Relaxed structures from a DFT study of the 180° domain wall on (11-20) in wurtzite Al0.667Y0.333N

They can include metastable forms and reference structures, such as a clean host or a free molecule. Learned potentials proposed many of the starting structures, and made any amorphous part.

The alloy with the wall at one place (Al80N120Y40), relaxed in r2SCAN+rVV10:
240
Lattice="10.2567 0 0 0 11.6237 0 -0.095 2.6955 25.1113" pbc="T T T"
N 0.326 4.845 0.478
N 0.381 10.632 0.596
N 2.858 3.159 0.761
Y 5.114 3.288 0.833
Al 2.234 4.981 0.803
Al 10.152 8.827 0.793
N 2.895 9.007 0.814
Al 2.281 10.788 0.812
Y 7.655 10.805 0.809
Al 9.862 3.181 0.912
Al 7.466 5.091 0.894
N 5.561 5.435 0.908
Al 4.771 8.866 0.944
N 8.26 8.762 1.003
N 7.836 3.268 1.052
N 5.399 10.613 1.275
Y 0.035 0.532 2.262
N 0.527 8.009 2.328
N 2.709 0.36 2.372
N 8.128 0.617 2.364
Al 4.666 5.943 2.445
N 4.968 7.784 2.44
Al 2.393 8.01 2.422
Al 4.743 0.281 2.535
Al 2.324 2.389 2.458
N 8.114 5.729 2.521
Y 0.035 5.849 2.496
N 5.478 2.026 2.622
Al 7.41 2.281 2.619
N 0.431 2.726 2.574
N 2.693 5.869 2.568
Y 7.287 7.73 2.605
N 5.527 4.803 3.746
Al 4.863 3.049 4.084
N 2.93 3.109 4.148
Al 7.464 4.898 4.054
N 2.529 9.146 4.129
Al 2.257 11.125 4.114
Y 7.465 11.11 4.137
Y 10.167 9.039 4.231
Y 4.796 9.117 4.186
N 0.353 11.227 4.234
N 5.252 11.248 4.16
N 8.059 3.095 4.261
Al 9.996 3.174 4.326
Al 2.254 4.882 4.31
N 7.879 8.945 4.365
N 0.37 4.941 4.534
N 7.892 5.989 5.648
N 2.919 12.09 5.625
Y 5.07 5.74 5.717
Al 4.815 12.141 5.697
Al 2.28 2.225 5.797
N 5.46 2.338 5.765
N 5.566 7.837 5.798
Al 10.002 11.968 5.828
N 0.374 2.189 5.916
Al 7.437 2.228 5.873
Al 9.843 5.927 5.922
Al 7.495 7.894 5.855
N 2.812 5.643 5.951
Y 2.251 7.752 5.995
N 8.12 12.067 5.974
N 0.023 7.75 6.137
N 5.477 11.099 7.11
N 0.182 10.664 7.212
N 8.162 2.92 7.441
Al 4.771 3.143 7.39
Y 2.41 10.807 7.4
Al 7.416 11.047 7.364
N 2.822 3.09 7.511
Al 10.014 3.119 7.528
Al 2.03 4.896 7.53
N 0.09 5.011 7.56
Al 9.768 8.873 7.601
Y 5.267 8.97 7.595
N 7.816 8.976 7.645
N 5.432 4.856 7.666
Y 7.637 5.032 7.779
N 3.022 8.681 7.833
N 5.476 2.271 8.817
Al 7.369 2.242 8.963
Y 4.46 6.262 9.025
Y 10.053 11.929 9.018
N 7.685 11.983 8.98
Y 5.064 11.884 9.142
Al 2.291 2.218 9.182
N 0.411 2.452 9.198
N 2.173 6.013 9.217
N 0.196 8.072 9.214
Al 0.022 6.117 9.271
Al 2.06 8.008 9.264
N 2.703 11.943 9.31
N 8.296 6.275 9.463
Al 7.449 7.882 9.472
N 5.572 8.042 9.515
N 7.538 3.474 10.434
Y 5.195 3.346 10.673
N 9.959 10.637 10.777
Y 7.745 10.702 10.803
N 2.496 3.204 10.886
Al 0.53 3.297 10.91
Al 8.333 5.142 10.921
N 4.478 5.352 10.948
N 2.28 8.954 10.929
Al 2.975 10.818 10.912
N 0.024 5.11 10.987
Al 2.615 5.159 10.999
Al 0.307 8.896 10.961
N 4.995 10.723 11.118
N 7.406 8.594 11.203
Al 5.475 8.896 11.152
N 2.475 11.939 12.328
N 4.865 1.963 12.434
Y 7.997 2.468 12.414
Al 2.935 2.147 12.454
N -0.027 2.483 12.536
Al 2.807 7.993 12.523
Y 0.286 11.86 12.477
N 7.422 11.998 12.495
N 7.778 5.81 12.628
Y 5.496 6.21 12.641
Al 8.195 7.731 12.607
N 10.07 7.879 12.565
Al 5.524 11.844 12.574
Al 0.362 6.036 12.655
N 2.278 6.073 12.668
N 4.667 8.259 12.692
N 2.194 8.869 14.035
N 7.392 8.589 14.064
N 2.47 3.107 14.151
Al 0.452 3.271 14.227
Al 2.846 5.022 14.249
Al 0.358 8.813 14.195
Al 5.548 8.87 14.223
N 10.05 10.6 14.217
Y 3.027 10.896 14.181
Y 5.297 3.102 14.318
Al 8.174 4.974 14.331
N 10.097 5.102 14.274
Y 7.803 10.779 14.256
N 7.513 3.216 14.431
N 4.697 5.199 14.431
N 5.347 10.899 14.361
Y 2.833 7.75 15.798
N 5.187 7.816 15.754
Al 2.899 2.232 15.915
N 9.969 2.531 15.852
N 2.223 5.686 15.909
N 7.419 5.725 15.934
Al 0.375 5.92 15.924
Al 5.515 5.918 15.94
N 0.051 7.832 15.906
Y 0.116 11.936 15.925
N 2.301 12.1 15.881
Al 8.079 2.344 15.996
Y 8.034 7.831 16.011
Al 5.63 11.948 16.067
N 4.85 2.071 16.191
N 7.638 12.018 16.175
N 2.229 3.265 17.316
Al 0.355 3.334 17.444
Al 2.919 4.988 17.517
N 4.868 5.018 17.542
N 4.947 10.997 17.494
Al 5.537 3.188 17.603
N 7.484 3.179 17.616
Al 8.044 4.99 17.573
N 9.961 5.139 17.552
Y 5.43 8.879 17.646
Y 2.735 10.816 17.643
N 2.281 8.642 17.745
Al 0.388 8.708 17.661
N 10.139 10.555 17.67
Al 8.186 10.877 17.688
N 7.637 9.053 17.978
Al 8.221 2.291 19.138
N 10.18 2.44 19.106
N 7.891 12.046 19.129
Y 2.755 2.328 19.243
N 4.97 2.475 19.209
Al 0.351 5.898 19.207
Al 5.408 5.88 19.189
N 7.403 5.928 19.155
N 4.65 7.565 19.168
N 2.264 5.791 19.268
Al 2.798 7.691 19.261
Al 8.146 7.754 19.341
N 10.069 7.772 19.295
Y 5.464 11.986 19.368
Y 0.225 11.84 19.455
N 2.502 11.788 19.59
Al 8.095 4.994 20.739
N 9.964 4.973 20.732
N 7.803 3.077 20.829
N 2.325 8.824 20.791
Y 7.935 10.578 20.799
Al 0.237 3.152 20.874
N 4.774 5.282 20.93
Al 0.379 8.762 20.924
Al 2.847 4.981 20.991
N 7.548 8.416 20.978
Y 5.33 8.494 21.012
Al 2.907 10.686 21.038
N 4.823 10.62 21.096
N 2.145 3.177 21.195
Y 5.566 3.185 21.164
N 10.09 10.562 21.205
N 7.507 5.857 22.372
N 7.208 11.896 22.353
N 4.522 13.295 22.403
Al 8.093 13.574 22.399
Al 2.688 13.517 22.511
N 10.052 13.55 22.519
Al 5.458 5.922 22.576
Al 8.102 7.699 22.586
N 10.111 7.933 22.591
Al 5.337 11.639 22.569
N 2.32 5.636 22.691
Y 2.719 7.787 22.745
Al 0.395 11.568 22.689
N 2.276 11.595 22.682
Y 0.14 5.726 22.782
N 4.906 7.64 23.008
N 7.179 2.626 23.88
N 4.959 4.793 24.015
Y 7.862 10.654 24.131
Al 0.377 2.798 24.193
Al 2.919 4.798 24.22
N 7.461 8.478 24.205
Al 0.331 8.837 24.222
N 10.116 10.649 24.232
N 2.421 2.88 24.262
Y 7.643 4.703 24.271
Al 5.504 8.793 24.319
Al 2.873 10.722 24.292
N 4.97 10.708 24.272
Y 4.928 14.22 24.326
N 2.265 8.971 24.536
N 9.917 4.49 24.681

The alloy with the wall at one place (Al80N120Y40), relaxed in r2SCAN+rVV10:
240
Lattice="10.2567 0 0 0 11.6237 0 -0.095 2.6955 25.1113" pbc="T T T"
N 0.317 4.838 0.471
N 0.37 10.641 0.613
N 2.848 3.158 0.768
Al 2.226 4.981 0.802
Al 10.139 8.832 0.793
N 2.887 9.012 0.816
Al 2.271 10.794 0.825
Y 7.643 10.816 0.835
Al 9.851 3.173 0.917
Y 5.104 3.279 0.852
Al 7.451 5.084 0.891
N 5.544 5.423 0.9
Al 4.763 8.87 0.947
N 8.248 8.773 1.007
N 7.82 3.259 1.059
N 5.382 10.62 1.292
Y 0.031 0.524 2.307
N 0.518 7.998 2.313
N 2.694 0.365 2.39
N 8.125 0.616 2.398
Al 4.657 5.94 2.442
N 4.97 7.778 2.431
Al 2.382 8.009 2.417
Al 2.313 2.392 2.469
N 8.102 5.721 2.511
Y 0.022 5.841 2.492
Al 4.73 0.288 2.557
N 5.469 2.029 2.645
Al 7.399 2.28 2.637
N 0.418 2.722 2.579
N 2.684 5.869 2.562
Y 7.283 7.726 2.608
N 5.518 4.809 3.754
Al 4.853 3.056 4.109
Al 7.453 4.904 4.054
N 2.526 9.153 4.103
Al 2.249 11.128 4.138
N 2.921 3.112 4.157
Y 10.158 9.033 4.207
Y 4.793 9.13 4.164
Y 7.457 11.113 4.173
N 5.242 11.258 4.182
N 8.041 3.095 4.279
Al 9.982 3.172 4.334
Al 2.235 4.883 4.309
N 0.342 11.222 4.292
N 7.875 8.952 4.352
N 0.355 4.935 4.529
N 7.918 6.023 5.614
N 2.908 12.092 5.648
Y 5.011 5.789 5.702
Al 4.8 12.138 5.722
Al 2.278 2.236 5.817
N 5.441 2.342 5.8
N 5.554 7.873 5.794
N 0.368 2.196 5.913
Al 7.411 2.212 5.89
N 2.776 5.663 5.93
Al 9.882 5.944 5.921
Al 7.481 7.917 5.851
Al 9.968 11.98 5.886
Y 2.278 7.784 5.986
N 8.091 12.06 6.02
N 0.063 7.769 6.104
N 5.481 11.112 7.143
N 0.1 10.703 7.309
N 8.15 2.893 7.448
Al 4.787 3.184 7.431
Y 2.317 10.84 7.425
Al 7.418 11.031 7.427
N 2.823 3.103 7.53
Al 10.003 3.102 7.511
Al 2.117 4.936 7.577
N 5.412 4.927 7.628
N 0.094 5.029 7.598
N 7.854 8.941 7.593
Al 9.809 8.857 7.571
Y 5.216 8.988 7.608
Y 7.624 5.008 7.653
N 2.987 8.737 7.835
N 5.576 2.37 8.887
Al 7.438 2.213 9.022
N 7.642 11.885 9.114
Y 4.933 11.981 9.097
Al 2.177 2.275 9.194
N 0.316 2.397 9.176
N 2.503 5.931 9.212
N 0.254 7.95 9.178
Y 9.989 11.811 9.22
Al 10.013 6.099 9.269
Y 4.779 6.215 9.27
Al 2.146 7.864 9.268
N 2.638 12.053 9.262
N 8.1 6.235 9.425
Al 7.568 8.005 9.381
N 5.73 8.254 9.6
N 8.066 3.372 10.469
Al 9.998 3.356 10.708
N 0.678 10.48 10.75
N 2.608 3.241 10.837
Y 4.87 3.196 10.771
Al 2.582 10.839 10.809
Al 2.085 5.083 10.91
N 0.191 5.18 10.912
Al 7.512 5.19 10.877
N 2.855 8.579 10.884
N 8.268 8.757 10.941
Al 10.114 8.79 10.888
Y 7.132 10.621 10.938
N 5.651 5.181 10.972
Al 4.686 8.915 10.995
N 4.724 10.78 11.032
N 5.561 1.847 12.348
N 8.292 11.779 12.312
Al 2.138 2.346 12.437
Y 7.838 2.258 12.415
Al 2.142 7.743 12.431
N 0.171 2.498 12.471
N 2.687 5.913 12.547
N 0.237 7.809 12.515
Al 7.564 7.918 12.472
N 5.651 8.356 12.461
Y 0.224 11.745 12.467
Al 4.69 11.891 12.517
N 2.691 12.085 12.454
N 7.921 5.997 12.623
Al 9.895 6.026 12.555
Y 4.996 6.257 12.732
N 2.335 8.742 13.986
N 7.613 8.793 14.128
N 2.376 3.11 14.196
Al 0.416 8.762 14.209
Al 5.681 8.992 14.189
Y 7.887 10.911 14.233
Y 5.266 3.011 14.258
Al 0.348 3.313 14.254
Al 2.818 4.96 14.267
Al 8.083 4.986 14.348
N 10.01 5.113 14.257
N 0.029 10.586 14.32
Y 2.802 10.848 14.328
N 5.228 10.953 14.284
N 7.491 3.209 14.421
N 4.681 5.079 14.539
N 5.239 7.807 15.619
Y 2.881 7.708 15.802
N 9.927 2.567 15.873
N 2.189 5.674 15.891
Al 0.351 5.922 15.905
Al 5.535 5.891 15.949
N 0.08 7.826 15.902
Al 2.871 2.255 15.951
Al 8.041 2.376 16.013
N 7.414 5.74 15.952
Y 8.077 7.854 16.003
Y 0.1 11.979 16.007
Al 5.581 11.954 16.047
N 2.269 12.134 16.028
N 4.825 2.08 16.189
N 7.606 12.049 16.186
N 2.207 3.295 17.339
Al 0.334 3.361 17.462
Al 2.9 5.005 17.525
N 4.946 10.977 17.481
Al 5.51 3.204 17.602
N 7.455 3.201 17.631
N 4.85 5.043 17.561
Al 8.032 5.007 17.588
N 9.946 5.161 17.555
Y 5.435 8.859 17.574
N 2.277 8.636 17.725
Al 0.391 8.711 17.659
N 10.109 10.548 17.703
Y 2.735 10.803 17.72
Al 8.156 10.878 17.698
N 7.618 9.052 17.97
Al 8.197 2.304 19.149
N 10.157 2.452 19.111
N 4.647 7.591 19.131
N 7.87 12.055 19.136
N 4.953 2.478 19.208
Al 0.338 5.915 19.213
Al 5.399 5.899 19.195
N 7.391 5.942 19.164
Y 2.738 2.334 19.25
N 2.251 5.812 19.271
Al 2.792 7.703 19.255
Al 8.133 7.767 19.342
N 10.058 7.784 19.293
Y 5.463 11.992 19.36
Y 0.205 11.852 19.474
N 2.48 11.805 19.628
Al 8.082 5.005 20.747
N 9.953 4.984 20.736
N 7.783 3.088 20.84
N 2.32 8.84 20.781
Y 7.923 10.591 20.816
Al 0.225 3.163 20.884
N 4.76 5.305 20.928
Al 0.369 8.774 20.923
Al 2.833 4.996 20.995
N 7.535 8.431 20.976
Y 5.316 8.514 20.991
N 4.817 10.641 21.097
Al 2.9 10.702 21.061
N 2.135 3.19 21.2
Y 5.544 3.199 21.165
N 10.079 10.571 21.214
N 7.493 5.871 22.372
N 7.198 11.909 22.364
N 4.511 13.309 22.415
Al 8.079 13.586 22.413
Al 2.677 13.53 22.523
N 10.04 13.56 22.525
Al 5.448 5.941 22.577
Al 8.089 7.71 22.584
N 10.101 7.945 22.587
Al 5.328 11.654 22.576
N 2.309 5.647 22.695
Y 2.709 7.799 22.742
Al 0.384 11.577 22.699
N 2.265 11.605 22.696
Y 0.129 5.739 22.791
N 4.896 7.662 22.988
N 7.17 2.632 23.899
N 4.949 4.806 24.014
Y 7.844 10.662 24.142
Al 0.363 2.807 24.208
Al 2.907 4.807 24.226
N 7.45 8.481 24.206
Al 0.319 8.841 24.225
N 10.1 10.655 24.234
N 2.408 2.888 24.272
Y 7.63 4.712 24.271
Al 5.493 8.795 24.316
Al 2.864 10.727 24.3
N 4.961 10.713 24.274
Y 4.919 14.231 24.339
N 2.254 8.975 24.536
N 9.902 4.497 24.677

The alloy with the wall at one place (Al80N120Y40), relaxed in r2SCAN+rVV10:
240
Lattice="10.2567 0 0 0 11.6237 0 -0.095 2.6955 25.1113" pbc="T T T"
N 0.313 4.832 0.465
N 0.366 10.635 0.615
N 2.845 3.15 0.765
Y 5.1 3.271 0.848
Al 2.223 4.975 0.798
Al 10.136 8.825 0.781
N 2.884 9.008 0.808
Al 2.268 10.789 0.826
Y 7.637 10.803 0.848
Al 9.846 3.168 0.916
Al 7.447 5.079 0.896
N 5.539 5.416 0.907
Al 4.758 8.864 0.944
N 8.244 8.759 0.992
N 7.815 3.253 1.059
N 5.376 10.613 1.305
Y 0.026 0.521 2.305
N 0.519 7.99 2.301
N 2.692 0.359 2.396
N 8.119 0.613 2.408
Al 4.652 5.934 2.448
N 4.96 7.773 2.429
Al 2.385 7.998 2.409
Al 2.31 2.386 2.469
N 8.096 5.717 2.517
Y 0.017 5.834 2.487
Al 4.731 0.289 2.57
Al 7.392 2.278 2.641
N 0.413 2.718 2.578
N 2.679 5.86 2.554
Y 7.278 7.721 2.599
N 5.462 2.034 2.652
N 5.508 4.818 3.774
Al 4.845 3.064 4.117
Al 7.445 4.906 4.062
N 2.526 9.148 4.104
Al 2.241 11.122 4.144
N 2.914 3.105 4.157
Y 10.168 9.022 4.196
Y 4.795 9.135 4.157
Y 7.471 11.114 4.19
N 5.253 11.266 4.2
N 8.033 3.095 4.283
Al 9.975 3.171 4.332
Al 2.232 4.881 4.299
N 7.886 8.95 4.339
N 0.333 11.216 4.292
N 0.349 4.933 4.524
N 7.909 6.025 5.623
Y 5.014 5.807 5.727
N 2.9 12.079 5.659
Al 4.796 12.15 5.735
Al 2.269 2.229 5.818
N 5.431 2.358 5.816
N 5.567 7.896 5.796
Al 7.493 7.923 5.843
N 0.357 2.195 5.914
Al 7.402 2.221 5.895
N 2.776 5.67 5.906
Al 9.875 5.938 5.921
Al 9.981 11.979 5.89
Y 2.291 7.787 5.995
N 8.099 12.067 6.043
N 0.074 7.765 6.101
N 5.472 11.136 7.176
N 0.139 10.703 7.315
Al 4.768 3.219 7.447
Al 7.418 11.055 7.446
N 8.123 2.912 7.451
N 2.806 3.107 7.508
Al 9.976 3.107 7.507
Al 2.116 4.918 7.543
Y 2.359 10.826 7.453
N 0.077 5.022 7.583
Al 9.841 8.853 7.566
Y 5.257 9.007 7.625
N 7.89 8.955 7.591
N 5.369 4.978 7.687
Y 7.59 5.026 7.673
N 3.034 8.704 7.864
N 5.556 2.406 8.909
Al 7.421 2.239 9.027
N 7.642 11.902 9.149
Y 4.953 12.015 9.137
Al 2.141 2.331 9.184
N 0.267 2.39 9.182
N 2.49 5.834 9.161
N 0.306 7.93 9.179
Y 10.002 11.798 9.206
N 2.651 12.146 9.219
Al 10.023 6.077 9.262
Y 4.749 6.353 9.336
Al 2.19 7.753 9.257
N 8.108 6.244 9.434
Al 7.643 8.022 9.39
N 5.841 8.42 9.662
N 8.01 3.385 10.485
Al 9.94 3.348 10.73
N 2.549 3.222 10.849
Y 4.817 3.303 10.758
N 3.138 8.024 10.846
N 0.806 10.469 10.75
Al 2.576 11.162 10.823
Al 2.061 5.055 10.888
N 0.174 5.164 10.902
Al 7.5 5.229 10.909
Al -0.035 8.774 10.887
Y 7.085 10.5 10.895
N 5.627 5.303 11.025
N 8.383 8.759 10.95
Al 4.701 8.932 11.056
N 4.546 10.788 11.074
N 5.463 1.874 12.313
Y 7.687 2.159 12.349
Al 2.246 7.663 12.433
N 8.142 11.655 12.391
Al 2.054 2.393 12.512
N 0.052 2.471 12.51
N 0.391 7.805 12.537
Al 7.667 7.918 12.521
Y 0.082 11.709 12.459
N 2.594 12.174 12.462
N 2.614 5.783 12.596
N 8.014 6.003 12.625
Al 9.957 5.996 12.576
N 5.863 8.557 12.559
Al 4.579 11.933 12.554
Y 4.841 6.394 12.75
N 3.121 8.675 13.749
N 2.697 3.098 14.15
N 8.272 8.664 14.102
Al 10.125 8.716 14.148
Al 4.929 9.02 14.109
Y 5.034 3.084 14.176
Al 9.787 3.312 14.232
Al 2.095 4.867 14.163
N 0.146 5.076 14.208
Y 7.457 10.703 14.17
N 7.792 3.233 14.328
Al 7.421 5.092 14.265
N 0.324 10.51 14.253
Y 2.582 10.839 14.258
N 5.069 11.015 14.298
N 5.529 5.153 14.353
N 5.2 7.857 15.625
Y 2.709 7.748 15.757
Al 2.83 2.27 15.902
N 9.861 2.51 15.935
N 2.267 5.679 15.873
Al 0.36 5.893 15.941
N 0.159 7.805 15.916
Y -0.003 11.921 15.915
Al 7.983 2.33 16.03
N 7.499 5.811 16.032
Al 5.59 5.985 15.983
Al 5.481 11.997 16.024
N 2.189 12.165 16
Y 8.101 7.875 16.094
N 7.557 11.983 16.079
N 4.845 2.137 16.152
N 2.202 3.304 17.318
Al 0.333 3.325 17.461
Al 2.918 5.009 17.508
N 4.86 5.063 17.526
N 4.915 11.026 17.478
Al 5.497 3.224 17.583
N 7.433 3.202 17.62
Al 8.06 5.001 17.606
N 9.973 5.132 17.572
Y 5.357 8.889 17.58
N 10.05 10.522 17.644
Al 0.417 8.716 17.677
N 2.303 8.67 17.742
Y 2.716 10.854 17.673
Al 8.099 10.872 17.671
N 7.54 9.08 18.04
Al 8.19 2.31 19.145
N 10.152 2.448 19.127
N 4.65 7.585 19.148
N 7.851 12.073 19.087
Y 2.713 2.338 19.236
N 4.928 2.497 19.188
Al 0.346 5.904 19.223
Al 5.404 5.899 19.193
N 7.397 5.932 19.182
N 2.257 5.815 19.269
Al 2.798 7.706 19.263
N 10.045 7.781 19.282
Al 8.112 7.764 19.363
Y 0.183 11.841 19.418
Y 5.443 12.009 19.359
N 2.454 11.806 19.608
N 9.953 4.979 20.746
N 7.767 3.086 20.837
Al 8.081 5 20.762
N 2.305 8.834 20.784
Y 7.911 10.585 20.768
Al 0.227 3.155 20.893
N 4.761 5.303 20.928
Al 0.358 8.775 20.924
Al 2.834 4.995 20.995
N 7.538 8.43 21.001
Y 5.32 8.514 20.999
Al 2.881 10.698 21.041
N 4.797 10.638 21.081
N 2.138 3.189 21.198
Y 5.527 3.197 21.153
N 10.068 10.579 21.183
N 7.188 11.899 22.324
N 7.496 5.865 22.388
N 4.509 13.304 22.409
Al 8.069 13.576 22.405
Al 2.674 13.525 22.517
N 10.033 13.56 22.524
Al 5.45 5.934 22.581
Al 8.089 7.707 22.602
N 10.098 7.945 22.587
Al 5.32 11.646 22.559
N 2.308 5.643 22.696
Y 2.709 7.795 22.741
Al 0.376 11.578 22.676
N 2.258 11.602 22.682
Y 0.128 5.738 22.8
N 4.897 7.654 22.995
N 7.172 2.603 23.908
N 4.949 4.79 24.012
Y 7.841 10.664 24.118
Al 0.357 2.798 24.208
Al 2.905 4.797 24.223
N 7.448 8.484 24.217
Al 0.318 8.841 24.221
N 10.098 10.655 24.216
N 2.405 2.88 24.271
Y 7.627 4.692 24.277
Al 5.492 8.792 24.322
Al 2.857 10.726 24.289
N 4.96 10.711 24.266
Y 4.917 14.214 24.338
N 2.25 8.972 24.532
N 9.898 4.488 24.682
